Relaxed crystal structures

La2Pt4ZnSi3 (P-4m2), relaxed in r2SCAN:
{"group": "P-4m2", "cell": {"a": 4.304, "c": 9.98}, "sites": [["La", "2g", 0, 0.5, 0.2548], ["Pt", "1a", 0, 0, 0], ["Pt", "1b", 0.5, 0.5, 0], ["Pt", "2g", 0, 0.5, 0.6305], ["Zn", "1c", 0.5, 0.5, 0.5], ["Si", "1d", 0, 0, 0.5], ["Si", "2g", 0, 0.5, 0.8735]]}

Sr2Pt3CuSi4 (P-4m2), relaxed in r2SCAN:
{"group": "P-4m2", "cell": {"a": 4.278, "c": 9.9}, "sites": [["Sr", "2g", 0, 0.5, 0.2504], ["Pt", "1a", 0, 0, 0], ["Pt", "2g", 0, 0.5, 0.6221], ["Cu", "1b", 0.5, 0.5, 0], ["Si", "1c", 0.5, 0.5, 0.5], ["Si", "1d", 0, 0, 0.5], ["Si", "2g", 0, 0.5, 0.8745]]}
